Relaxed structures: I4/mmm Ba2ZnN2(101) on P21/c CaTiSiO5(100)

4 cells of Ba2ZnN2(101) on 2 of CaTiSiO5(100), with [010] along [010]; the film is strained by +5.0% and +3.4% in the plane and −3.5% along its normal. The learned potential PET-MAD placed the film on the substrate, for up to three pairs of terminations. DFT then relaxed up to 6 Å on each side of the interface, with the rest of the substrate held and the rest of the film rigid, and the same atoms of each slab alone.

The interface (48 Ba, 32 Ca, 48 N, 160 O, 32 Si, 32 Ti and 24 Zn atoms), relaxed in r2SCAN+rVV10:
376
Lattice="0 8.7017 0 -14.0239 0 0 0 0 60.48" pbc="T T F"
O -8.121 5.907 6.968
O -1.109 5.907 6.968
O -11.621 7.143 6.965
O -4.609 7.143 6.965
O -9.455 0.252 7.408
O -2.443 0.252 7.408
O -12.963 4.1 7.409
O -5.951 4.1 7.409
O -7.154 1.618 7.512
O -0.142 1.618 7.512
O -10.66 2.733 7.512
O -3.648 2.733 7.512
Ca -10.519 5.179 7.683
Ca -3.507 5.179 7.683
Ca -7.016 7.874 7.684
Ca -0.004 7.874 7.684
Si -7.292 4.934 7.918
Si -0.28 4.934 7.918
Si -10.796 8.118 7.917
Si -3.784 8.118 7.917
Ti -9.004 1.986 8.025
Ti -1.992 1.986 8.025
Ti -12.51 2.365 8.024
Ti -5.498 2.365 8.024
O -11.878 0.518 8.517
O -4.866 0.518 8.517
O -8.373 3.833 8.522
O -1.361 3.833 8.522
O -13.663 5.928 9.075
O -6.651 5.928 9.075
O -10.155 7.129 9.078
O -3.143 7.129 9.078
O -9.195 1.597 9.819
O -2.183 1.597 9.819
O -12.7 2.753 9.82
O -5.688 2.753 9.82
O -10.844 4.66 10.243
O -3.832 4.66 10.243
O -7.339 8.393 10.243
O -0.327 8.393 10.243
Si -8.533 0.556 10.932
Si -1.521 0.556 10.932
Ca -12.044 0.671 10.919
Ca -5.032 0.671 10.919
Ca -8.54 3.678 10.918
Ca -1.528 3.678 10.918
Si -12.038 3.796 10.932
Si -5.027 3.796 10.932
O -8.57 5.911 10.949
O -1.558 5.911 10.949
Ti -13.804 6.543 10.865
Ti -10.298 6.509 10.866
Ti -6.792 6.543 10.865
Ti -3.286 6.509 10.866
O -12.076 7.141 10.946
O -5.064 7.141 10.946
O -13.26 4.679 11.529
O -6.248 4.679 11.529
O -9.754 8.374 11.532
O -2.742 8.374 11.532
O -7.915 1.603 12.013
O -0.903 1.603 12.013
O -11.421 2.748 12.013
O -4.409 2.748 12.013
O -10.535 5.954 12.788
O -3.523 5.954 12.788
O -7.029 7.099 12.788
O -0.017 7.099 12.788
O -12.189 0.334 13.278
O -5.177 0.334 13.278
O -8.683 4.017 13.278
O -1.671 4.017 13.278
O -9.884 1.556 13.904
O -2.873 1.556 13.904
Ti -11.643 2.18 13.901
Ti -8.137 2.171 13.901
Ti -4.631 2.18 13.901
Ti -1.125 2.171 13.901
O -13.39 2.795 13.904
O -6.378 2.795 13.904
Si -9.881 4.946 13.896
Si -2.869 4.946 13.896
Ca -13.403 5.055 13.901
Ca -6.391 5.055 13.901
Ca -9.897 7.998 13.901
Ca -2.885 7.998 13.901
Si -13.387 8.107 13.896
Si -6.375 8.107 13.896
O -7.575 0.331 14.517
O -0.563 0.331 14.517
O -11.081 4.02 14.517
O -4.069 4.02 14.517
O -9.221 5.953 15.002
O -2.209 5.953 15.002
O -12.727 7.1 15.002
O -5.715 7.1 15.002
O -11.85 1.602 15.793
O -4.838 1.602 15.793
O -8.344 2.749 15.793
O -1.331 2.749 15.793
O -13.495 4.681 16.279
O -6.483 4.681 16.279
O -9.989 8.371 16.279
O -2.978 8.371 16.279
Si -11.189 0.595 16.899
Si -4.177 0.595 16.899
Ca -7.667 0.704 16.894
Ca -0.655 0.704 16.894
Ca -11.173 3.647 16.894
Ca -4.162 3.647 16.894
Si -7.683 3.756 16.899
Si -0.671 3.756 16.899
O -11.186 5.907 16.891
O -4.174 5.907 16.891
Ti -12.934 6.522 16.894
Ti -9.428 6.531 16.894
Ti -5.922 6.522 16.894
Ti -2.416 6.531 16.894
O -7.68 7.146 16.891
O -0.668 7.146 16.891
O -8.882 4.685 17.517
O -1.87 4.685 17.517
O -12.388 8.368 17.517
O -5.376 8.368 17.517
O -10.536 1.603 18.007
O -3.523 1.603 18.007
O -7.029 2.748 18.007
O -0.018 2.748 18.007
O -13.156 5.954 18.782
O -6.144 5.954 18.782
O -9.65 7.099 18.782
O -2.638 7.099 18.782
O -7.798 0.334 19.272
O -0.785 0.334 19.272
O -11.303 4.017 19.272
O -4.292 4.017 19.272
O -12.505 1.556 19.898
O -5.493 1.556 19.898
Ti -10.757 2.171 19.895
Ti -7.251 2.18 19.895
Ti -3.745 2.171 19.895
Ti -0.239 2.18 19.895
O -8.999 2.795 19.898
O -1.987 2.795 19.898
Si -12.502 4.946 19.891
Si -5.49 4.946 19.891
Ca -9.012 5.055 19.895
Ca -2 5.055 19.895
Ca -12.518 7.998 19.895
Ca -5.506 7.998 19.895
Si -8.996 8.107 19.891
Si -1.984 8.107 19.891
O -10.196 0.331 20.511
O -3.184 0.331 20.511
O -13.702 4.02 20.511
O -6.69 4.02 20.511
O -11.842 5.953 20.996
O -4.83 5.953 20.996
O -8.336 7.1 20.996
O -1.324 7.1 20.996
O -7.458 1.602 21.787
O -0.446 1.602 21.787
O -10.964 2.749 21.787
O -3.952 2.749 21.787
O -9.104 4.681 22.273
O -2.092 4.681 22.273
O -12.61 8.371 22.273
O -5.598 8.371 22.273
Si -13.81 0.595 22.893
Si -6.798 0.595 22.893
Ca -10.288 0.704 22.888
Ca -3.276 0.704 22.888
Ca -13.794 3.647 22.888
Ca -6.782 3.647 22.888
Si -10.304 3.756 22.893
Si -3.292 3.756 22.893
O -13.807 5.907 22.885
O -6.795 5.907 22.885
Ti -12.049 6.531 22.888
Ti -8.543 6.522 22.888
Ti -5.037 6.531 22.888
Ti -1.531 6.522 22.888
O -10.301 7.146 22.885
O -3.289 7.146 22.885
O -11.503 4.685 23.511
O -4.491 4.685 23.511
O -7.997 8.368 23.511
O -0.985 8.368 23.511
O -13.156 1.603 24.001
O -6.144 1.603 24.001
O -9.65 2.748 24.001
O -2.638 2.748 24.001
O -8.761 5.967 24.802
O -1.761 5.964 24.807
O -12.26 7.03 24.787
O -5.288 7.095 24.807
O -3.429 0.346 25.241
O -10.419 0.288 25.269
O -13.899 4.049 25.324
O -6.9 4.037 25.292
O -8.087 1.542 25.84
O -1.099 1.569 25.85
Ca -4.558 5.028 25.824
Si -11.655 8.098 25.847
Ti -9.878 2.145 25.874
Ti -6.363 2.17 25.909
Ti -2.846 2.172 25.894
O -11.601 2.756 25.878
O -4.6 2.796 25.918
Si -8.134 4.923 25.873
Si -1.104 4.938 25.888
Ca -11.659 4.984 25.875
Ca -8.101 8.011 25.884
Ca -1.113 8.041 25.91
Si -4.63 8.146 25.855
Ti -13.355 2.094 26.001
O -12.884 0.256 26.443
O -9.318 4.015 26.528
O -5.805 0.304 26.584
O -2.305 4.045 26.552
O -3.897 7.127 26.946
O -7.536 5.941 27.037
O -0.528 6.006 27.032
O -11.012 7.076 26.993
O -9.958 1.558 27.708
O -2.961 1.555 27.734
O -13.522 2.7 27.782
O -6.585 2.72 27.788
O -4.777 4.823 28.2
O -11.789 4.762 28.341
O -8.231 8.236 28.349
O -1.281 8.235 28.53
Ti -4.184 6.663 28.708
Ca -9.244 3.514 28.837
Ti -11.222 6.654 28.779
Si -9.41 0.565 28.881
Ca -2.49 3.611 28.892
Si -12.924 3.699 28.929
Si -5.846 3.741 28.857
Ti -7.683 6.343 28.855
Ti -0.65 6.367 28.861
Si -2.451 0.605 28.967
Ca -6.075 0.732 29.045
O -9.505 5.906 29.338
O -5.951 7.038 29.277
O -7.152 4.582 29.42
O -0.264 4.572 29.352
O -2.559 5.969 29.388
O -12.983 6.988 29.38
O -10.674 8.372 29.438
O -3.784 8.462 29.468
O -4.979 2.791 29.818
O -8.788 1.534 29.999
O -1.846 1.628 30.063
O -12.262 2.84 30.108
Ca -13.527 0.868 30.306
Ba -10.948 4.415 31.981
Ba -10.361 0.269 32.076
Ba -3.717 2.233 32.104
Ba -3.666 6.692 32.073
N -13.146 0.32 32.56
Zn -0.877 0.139 33.068
Zn -0.926 4.51 33.193
Zn -7.892 6.675 33.224
N -6.079 6.691 33.184
N -6.172 2.268 33.344
Zn -7.967 2.405 33.295
N -13.144 4.578 33.309
N -2.767 4.462 33.452
N -2.639 0.004 33.635
N -9.811 2.479 33.594
N -9.72 6.724 33.576
Ba -12.339 2.324 34.546
Ba -12.268 6.761 34.483
Ba -5.281 0.12 34.631
Ba -5.299 4.491 34.578
Ba -9.202 4.535 35.624
Ba -9.123 0.163 35.718
Ba -2.144 2.335 35.696
Ba -2.12 6.688 35.679
N -11.632 0.22 36.547
N -11.606 4.581 36.639
N -4.592 6.725 36.645
N -4.58 2.376 36.655
Zn -13.392 0.161 37.043
Zn -6.38 2.336 37.043
Zn -13.392 4.512 37.043
Zn -6.38 6.687 37.043
N -1.129 0.065 37.566
N -8.141 2.241 37.566
N -1.129 4.416 37.566
N -8.141 6.592 37.566
Ba -3.706 0.135 38.375
Ba -10.718 2.31 38.375
Ba -3.706 4.486 38.375
Ba -10.718 6.661 38.375
Ba -7.747 0.183 39.52
Ba -0.735 2.358 39.52
Ba -7.747 4.534 39.52
Ba -0.735 6.709 39.52
N -10.324 0.271 40.322
N -3.312 2.446 40.322
N -10.324 4.621 40.322
N -3.312 6.797 40.322
Zn -12.081 0.161 40.852
Zn -5.069 2.336 40.852
Zn -12.081 4.512 40.852
Zn -5.069 6.687 40.852
N -13.842 0.065 41.375
N -6.83 2.241 41.375
N -13.842 4.416 41.375
N -6.83 6.592 41.375
Ba -2.396 0.135 42.184
Ba -9.408 2.31 42.184
Ba -2.396 4.486 42.184
Ba -9.408 6.661 42.184
Ba -6.436 0.183 43.329
Ba -13.448 2.358 43.329
Ba -6.436 4.534 43.329
Ba -13.448 6.709 43.329
N -9.014 0.271 44.131
N -2.002 2.446 44.131
N -9.014 4.621 44.131
N -2.002 6.797 44.131
Zn -10.771 0.161 44.661
Zn -3.759 2.336 44.661
Zn -10.771 4.512 44.661
Zn -3.759 6.687 44.661
N -12.532 0.065 45.184
N -5.52 2.241 45.184
N -12.532 4.416 45.184
N -5.52 6.592 45.184
Ba -1.085 0.135 45.994
Ba -8.097 2.31 45.994
Ba -1.085 4.486 45.994
Ba -8.097 6.661 45.994
Ba -5.126 0.183 47.139
Ba -12.138 2.358 47.139
Ba -5.126 4.534 47.139
Ba -12.138 6.709 47.139
N -7.704 0.271 47.94
N -0.692 2.446 47.94
N -7.704 4.621 47.94
N -0.692 6.797 47.94
Zn -9.461 0.161 48.47
Zn -2.449 2.336 48.47
Zn -9.461 4.512 48.47
Zn -2.449 6.687 48.47
N -11.25 0.1 48.907
N -4.238 2.275 48.907
N -11.25 4.451 48.907
N -4.238 6.626 48.907
Ba -13.642 0.126 49.83
Ba -6.63 2.301 49.83
Ba -13.642 4.477 49.83
Ba -6.63 6.652 49.83
Ba -3.446 0.169 50.894
Ba -10.458 2.345 50.894
Ba -3.446 4.52 50.894
Ba -10.458 6.696 50.894
N -5.991 0.198 52.095
N -13.003 2.373 52.095
N -5.991 4.548 52.095
N -13.003 6.724 52.095
N -9.664 0.153 52.348
Zn -7.847 0.171 52.349
N -2.652 2.328 52.348
Zn -0.835 2.347 52.349
N -9.664 4.503 52.348
Zn -7.847 4.522 52.349
N -2.652 6.679 52.348
Zn -0.835 6.697 52.349
Ba -11.984 0.182 53.447
Ba -4.972 2.357 53.447
Ba -11.984 4.533 53.447
Ba -4.972 6.708 53.447

The strained slab of I4/mmm Ba2ZnN2(101) alone (48 Ba, 48 N and 24 Zn atoms), relaxed in r2SCAN+rVV10:
120
Lattice="0 8.7017 0 -14.0239 0 0 0 0 34.56" pbc="T T F"
Ba -10.715 0.11 6.608
Ba -3.702 2.286 6.607
Ba -10.714 4.461 6.608
Ba -3.703 6.637 6.608
N -13.066 0.13 7.657
Zn -0.861 0.117 7.671
Zn -7.872 2.292 7.672
N -6.053 2.305 7.655
N -13.066 4.481 7.657
Zn -0.86 4.468 7.671
Zn -7.873 6.643 7.671
N -6.055 6.656 7.657
N -2.723 0.101 7.942
N -9.733 2.275 7.944
N -2.722 4.452 7.942
N -9.735 6.626 7.941
Ba -5.275 0.12 9.125
Ba -12.287 2.295 9.125
Ba -5.274 4.47 9.125
Ba -12.287 6.645 9.125
Ba -9.08 0.136 10.206
Ba -2.068 2.311 10.205
Ba -9.079 4.486 10.206
Ba -2.068 6.661 10.206
N -11.502 0.177 11.121
N -4.49 2.351 11.12
N -11.502 4.527 11.121
N -4.49 6.702 11.121
Zn -13.284 0.121 11.566
Zn -6.272 2.297 11.566
Zn -13.284 4.472 11.566
Zn -6.272 6.648 11.566
N -1.022 0.026 12.089
N -8.033 2.201 12.089
N -1.022 4.377 12.089
N -8.033 6.552 12.089
Ba -3.599 0.095 12.898
Ba -10.611 2.271 12.898
Ba -3.599 4.446 12.898
Ba -10.611 6.622 12.898
Ba -7.639 0.143 14.043
Ba -0.627 2.318 14.043
Ba -7.639 4.494 14.043
Ba -0.627 6.669 14.043
N -10.217 0.231 14.845
N -3.205 2.406 14.845
N -10.217 4.582 14.845
N -3.205 6.757 14.845
Zn -11.974 0.121 15.375
Zn -4.962 2.297 15.375
Zn -11.974 4.472 15.375
Zn -4.962 6.648 15.375
N -13.735 0.026 15.898
N -6.723 2.201 15.898
N -13.735 4.377 15.898
N -6.723 6.552 15.898
Ba -2.288 0.095 16.708
Ba -9.3 2.271 16.708
Ba -2.288 4.446 16.708
Ba -9.3 6.622 16.708
Ba -6.329 0.143 17.852
Ba -13.341 2.318 17.852
Ba -6.329 4.494 17.852
Ba -13.341 6.669 17.852
N -8.907 0.231 18.654
N -1.895 2.406 18.654
N -8.907 4.582 18.654
N -1.895 6.757 18.654
Zn -10.664 0.121 19.184
Zn -3.652 2.297 19.184
Zn -10.664 4.472 19.184
Zn -3.652 6.648 19.184
N -12.425 0.026 19.707
N -5.413 2.201 19.707
N -12.425 4.377 19.707
N -5.413 6.552 19.707
Ba -0.978 0.095 20.517
Ba -7.99 2.271 20.517
Ba -0.978 4.446 20.517
Ba -7.99 6.622 20.517
Ba -5.019 0.143 21.662
Ba -12.031 2.318 21.662
Ba -5.019 4.494 21.662
Ba -12.031 6.669 21.662
N -7.596 0.231 22.463
N -0.585 2.406 22.463
N -7.596 4.582 22.463
N -0.585 6.757 22.463
Zn -9.354 0.121 22.993
Zn -2.342 2.297 22.993
Zn -9.354 4.472 22.993
Zn -2.342 6.648 22.993
N -11.143 0.06 23.43
N -4.131 2.236 23.43
N -11.143 4.411 23.43
N -4.131 6.587 23.43
Ba -13.535 0.086 24.353
Ba -6.523 2.262 24.353
Ba -13.535 4.437 24.353
Ba -6.523 6.613 24.353
Ba -3.339 0.13 25.418
Ba -10.351 2.305 25.418
Ba -3.339 4.481 25.418
Ba -10.351 6.656 25.418
N -5.884 0.158 26.618
N -12.896 2.333 26.618
N -5.884 4.509 26.618
N -12.896 6.684 26.618
N -9.557 0.113 26.871
Zn -7.74 0.132 26.872
N -2.545 2.288 26.871
Zn -0.728 2.307 26.872
N -9.557 4.464 26.871
Zn -7.74 4.482 26.872
N -2.545 6.639 26.871
Zn -0.728 6.658 26.872
Ba -11.877 0.142 27.971
Ba -4.865 2.318 27.971
Ba -11.877 4.493 27.971
Ba -4.865 6.669 27.971

The interface (48 Ba, 32 Ca, 48 N, 160 O, 32 Si, 32 Ti and 24 Zn atoms), relaxed in r2SCAN+rVV10:
376
Lattice="0 8.7017 0 -14.0239 0 0 0 0 60.48" pbc="T T F"
O -13.825 1.559 6.959
O -6.814 1.559 6.959
O -10.316 2.79 6.959
O -3.304 2.79 6.959
O -8.151 4.604 7.396
O -1.139 4.604 7.396
O -11.658 8.45 7.398
O -4.646 8.45 7.398
O -12.858 5.968 7.499
O -5.847 5.968 7.499
O -9.352 7.085 7.499
O -2.34 7.085 7.499
Ca -9.203 0.829 7.673
Ca -2.191 0.829 7.673
Ca -12.71 3.523 7.674
Ca -5.699 3.523 7.674
Si -12.997 0.584 7.909
Si -5.985 0.584 7.909
Si -9.489 3.767 7.908
Si -2.477 3.767 7.908
Ti -7.694 6.336 8.011
Ti -0.682 6.336 8.011
Ti -11.2 6.716 8.011
Ti -4.189 6.716 8.011
O -10.574 4.867 8.507
O -3.562 4.867 8.507
O -7.069 8.186 8.511
O -0.057 8.186 8.511
O -12.356 1.575 9.067
O -5.344 1.575 9.067
O -8.848 2.78 9.069
O -1.837 2.78 9.069
O -7.887 5.946 9.805
O -0.875 5.946 9.805
O -11.392 7.106 9.805
O -4.38 7.106 9.805
O -9.537 0.313 10.23
O -2.525 0.313 10.23
O -13.043 4.038 10.229
O -6.031 4.038 10.229
O -7.263 1.561 10.943
O -0.251 1.561 10.943
Ti -12.503 2.189 10.857
Ti -8.997 2.162 10.857
Ti -5.491 2.189 10.857
Ti -1.985 2.162 10.857
O -10.769 2.789 10.941
O -3.757 2.789 10.941
Si -7.223 4.906 10.916
Si -0.211 4.906 10.916
Ca -10.742 5.022 10.909
Ca -3.73 5.022 10.909
Ca -7.238 8.029 10.908
Ca -0.226 8.029 10.908
Si -10.729 8.146 10.916
Si -3.717 8.146 10.916
O -11.95 0.327 11.517
O -4.938 0.327 11.517
O -8.444 4.024 11.519
O -1.432 4.024 11.519
O -13.612 5.953 11.994
O -6.6 5.953 11.994
O -10.106 7.1 11.994
O -3.094 7.1 11.994
O -9.229 1.602 12.784
O -2.217 1.602 12.784
O -12.735 2.749 12.784
O -5.723 2.749 12.784
O -10.875 4.681 13.27
O -3.863 4.681 13.27
O -7.369 8.371 13.27
O -0.357 8.371 13.27
Si -8.569 0.595 13.89
Si -1.557 0.595 13.89
Ca -12.059 0.704 13.885
Ca -5.047 0.704 13.885
Ca -8.553 3.647 13.885
Ca -1.541 3.647 13.885
Si -12.074 3.756 13.89
Si -5.063 3.756 13.89
O -8.565 5.907 13.882
O -1.553 5.907 13.882
Ti -13.819 6.531 13.886
Ti -10.313 6.522 13.886
Ti -6.807 6.531 13.886
Ti -3.301 6.522 13.886
O -12.071 7.146 13.882
O -5.059 7.146 13.882
O -13.273 4.685 14.508
O -6.261 4.685 14.508
O -9.767 8.368 14.508
O -2.755 8.368 14.508
O -7.915 1.603 14.998
O -0.903 1.603 14.998
O -11.421 2.748 14.998
O -4.409 2.748 14.998
O -10.535 5.954 15.774
O -3.523 5.954 15.774
O -7.029 7.099 15.774
O -0.017 7.099 15.774
O -12.189 0.334 16.264
O -5.177 0.334 16.264
O -8.683 4.017 16.264
O -1.671 4.017 16.264
O -9.884 1.556 16.89
O -2.873 1.556 16.89
Ti -11.643 2.18 16.887
Ti -8.137 2.171 16.887
Ti -4.631 2.18 16.887
Ti -1.125 2.171 16.887
O -13.39 2.795 16.89
O -6.378 2.795 16.89
Si -9.881 4.946 16.882
Si -2.869 4.946 16.882
Ca -13.403 5.055 16.887
Ca -6.391 5.055 16.887
Ca -9.897 7.998 16.887
Ca -2.885 7.998 16.887
Si -13.387 8.107 16.882
Si -6.375 8.107 16.882
O -7.575 0.331 17.502
O -0.563 0.331 17.502
O -11.081 4.02 17.502
O -4.069 4.02 17.502
O -9.221 5.953 17.988
O -2.209 5.953 17.988
O -12.727 7.1 17.988
O -5.715 7.1 17.988
O -11.85 1.602 18.778
O -4.838 1.602 18.778
O -8.344 2.749 18.778
O -1.331 2.749 18.778
O -13.495 4.681 19.264
O -6.483 4.681 19.264
O -9.989 8.371 19.264
O -2.978 8.371 19.264
Si -11.189 0.595 19.884
Si -4.177 0.595 19.884
Ca -7.667 0.704 19.879
Ca -0.655 0.704 19.879
Ca -11.173 3.647 19.879
Ca -4.162 3.647 19.879
Si -7.683 3.756 19.884
Si -0.671 3.756 19.884
O -11.186 5.907 19.876
O -4.174 5.907 19.876
Ti -12.934 6.522 19.88
Ti -9.428 6.531 19.88
Ti -5.922 6.522 19.88
Ti -2.416 6.531 19.88
O -7.68 7.146 19.876
O -0.668 7.146 19.876
O -8.882 4.685 20.502
O -1.87 4.685 20.502
O -12.388 8.368 20.502
O -5.376 8.368 20.502
O -10.536 1.603 20.992
O -3.523 1.603 20.992
O -7.029 2.748 20.992
O -0.018 2.748 20.992
O -13.156 5.954 21.768
O -6.144 5.954 21.768
O -9.65 7.099 21.768
O -2.638 7.099 21.768
O -7.798 0.334 22.258
O -0.785 0.334 22.258
O -11.303 4.017 22.258
O -4.292 4.017 22.258
O -12.505 1.556 22.884
O -5.493 1.556 22.884
Ti -10.757 2.171 22.881
Ti -7.251 2.18 22.881
Ti -3.745 2.171 22.881
Ti -0.239 2.18 22.881
O -8.999 2.795 22.884
O -1.987 2.795 22.884
Si -12.502 4.946 22.876
Si -5.49 4.946 22.876
Ca -9.012 5.055 22.881
Ca -2 5.055 22.881
Ca -12.518 7.998 22.881
Ca -5.506 7.998 22.881
Si -8.996 8.107 22.876
Si -1.984 8.107 22.876
O -10.196 0.331 23.496
O -3.184 0.331 23.496
O -13.702 4.02 23.496
O -6.69 4.02 23.496
O -11.842 5.953 23.982
O -4.83 5.953 23.982
O -8.336 7.1 23.982
O -1.324 7.1 23.982
O -7.457 1.615 24.795
O -0.454 1.615 24.799
O -10.954 2.682 24.781
O -3.98 2.743 24.799
O -2.116 4.694 25.234
O -9.111 4.644 25.253
O -12.589 8.404 25.318
O -5.591 8.39 25.286
Ca -3.249 0.675 25.813
Si -10.344 3.752 25.836
Si -3.319 3.792 25.847
O -13.809 5.926 25.837
O -6.776 5.895 25.821
Si -13.818 0.591 25.88
Ca -10.339 0.639 25.86
Si -6.825 0.574 25.866
Ca -13.82 3.694 25.898
Ca -6.794 3.663 25.873
Ti -8.56 6.497 25.858
Ti -5.047 6.521 25.897
Ti -1.531 6.521 25.878
O -10.289 7.111 25.86
O -3.287 7.146 25.893
Ti -12.038 6.452 25.991
O -11.572 4.613 26.434
O -8.008 8.366 26.52
O -0.995 8.396 26.539
O -4.495 4.655 26.571
O -2.59 2.772 26.938
O -6.231 1.598 27.027
O -13.246 1.659 27.026
O -9.694 2.737 26.982
O -8.65 5.908 27.69
O -1.652 5.908 27.721
O -12.199 7.051 27.778
O -5.259 7.062 27.768
O -3.47 0.468 28.193
O -10.47 0.424 28.314
O -6.918 3.892 28.345
O -13.993 3.889 28.52
Ti -2.876 2.306 28.701
Ti -6.375 1.991 28.847
Ti -9.911 2.321 28.769
Ca -8.002 7.878 28.834
Si -4.544 8.088 28.847
Ti -13.364 2.021 28.855
Si -8.097 4.925 28.869
Ca -1.174 7.964 28.867
Si -11.598 8.062 28.914
Si -1.14 4.959 28.956
Ca -4.755 5.082 29.031
O -12.965 0.224 29.342
O -8.202 1.566 29.338
O -4.644 2.682 29.268
O -5.86 0.223 29.393
O -1.245 1.618 29.379
O -11.669 2.643 29.369
O -9.363 4.034 29.433
O -2.471 4.111 29.456
O -3.683 7.141 29.816
O -7.487 5.903 29.986
O -0.535 5.987 30.049
O -10.907 7.216 30.089
Ca -12.198 5.246 30.29
Ba -9.606 0.149 31.973
Ba -2.324 2.417 32.066
Ba -9.027 4.7 32.065
Ba -2.385 6.659 32.099
N -11.817 4.729 32.546
Zn -13.57 4.563 33.062
Zn -13.609 0.241 33.196
Zn -6.554 2.403 33.211
N -4.74 2.419 33.172
N -11.802 0.3 33.296
Zn -6.629 6.839 33.294
N -4.835 6.704 33.356
N -1.425 0.186 33.452
N -8.382 2.448 33.564
N -1.308 4.435 33.63
N -8.475 6.913 33.585
Ba -10.928 2.49 34.475
Ba -11 6.755 34.537
Ba -3.957 0.224 34.575
Ba -3.943 4.548 34.628
Ba -7.86 0.266 35.619
Ba -0.779 2.423 35.676
Ba -7.783 4.598 35.712
Ba -0.805 6.77 35.69
N -10.291 4.653 36.54
N -10.266 0.311 36.632
N -3.252 2.456 36.64
N -3.239 6.809 36.653
Zn -12.051 0.243 37.037
Zn -5.039 2.418 37.037
Zn -12.051 4.594 37.037
Zn -5.039 6.769 37.037
N -13.812 0.147 37.56
N -6.8 2.323 37.56
N -13.812 4.498 37.56
N -6.8 6.673 37.56
Ba -2.365 0.217 38.37
Ba -9.377 2.392 38.37
Ba -2.365 4.568 38.37
Ba -9.377 6.743 38.37
Ba -6.406 0.265 39.515
Ba -13.418 2.44 39.515
Ba -6.406 4.615 39.515
Ba -13.418 6.791 39.515
N -8.983 0.352 40.316
N -1.972 2.528 40.316
N -8.983 4.703 40.316
N -1.972 6.879 40.316
Zn -10.741 0.243 40.847
Zn -3.729 2.418 40.847
Zn -10.741 4.594 40.847
Zn -3.729 6.769 40.847
N -12.502 0.147 41.37
N -5.49 2.323 41.37
N -12.502 4.498 41.37
N -5.49 6.673 41.37
Ba -1.055 0.217 42.179
Ba -8.067 2.392 42.179
Ba -1.055 4.568 42.179
Ba -8.067 6.743 42.179
Ba -5.096 0.265 43.324
Ba -12.108 2.44 43.324
Ba -5.096 4.615 43.324
Ba -12.108 6.791 43.324
N -7.673 0.352 44.126
N -0.661 2.528 44.126
N -7.673 4.703 44.126
N -0.661 6.879 44.126
Zn -9.43 0.243 44.656
Zn -2.418 2.418 44.656
Zn -9.43 4.594 44.656
Zn -2.418 6.769 44.656
N -11.191 0.147 45.179
N -4.179 2.323 45.179
N -11.191 4.498 45.179
N -4.179 6.673 45.179
Ba -13.769 0.217 45.988
Ba -6.757 2.392 45.988
Ba -13.769 4.568 45.988
Ba -6.757 6.743 45.988
Ba -3.785 0.265 47.133
Ba -10.797 2.44 47.133
Ba -3.785 4.615 47.133
Ba -10.797 6.791 47.133
N -6.363 0.352 47.935
N -13.375 2.528 47.935
N -6.363 4.703 47.935
N -13.375 6.879 47.935
Zn -8.12 0.243 48.465
Zn -1.108 2.418 48.465
Zn -8.12 4.594 48.465
Zn -1.108 6.769 48.465
N -9.909 0.182 48.901
N -2.897 2.357 48.901
N -9.909 4.533 48.901
N -2.897 6.708 48.901
Ba -12.302 0.208 49.825
Ba -5.29 2.383 49.825
Ba -12.302 4.559 49.825
Ba -5.29 6.734 49.825
Ba -2.106 0.251 50.889
Ba -9.118 2.427 50.889
Ba -2.106 4.602 50.889
Ba -9.118 6.778 50.889
N -4.65 0.279 52.089
N -11.662 2.455 52.089
N -4.65 4.63 52.089
N -11.662 6.806 52.089
N -8.324 0.234 52.343
Zn -6.506 0.253 52.344
Zn -13.518 2.429 52.344
N -1.312 2.41 52.343
N -8.324 4.585 52.343
Zn -6.506 4.604 52.344
Zn -13.518 6.779 52.344
N -1.312 6.761 52.343
Ba -10.643 0.264 53.442
Ba -3.631 2.439 53.442
Ba -10.643 4.615 53.442
Ba -3.631 6.79 53.442
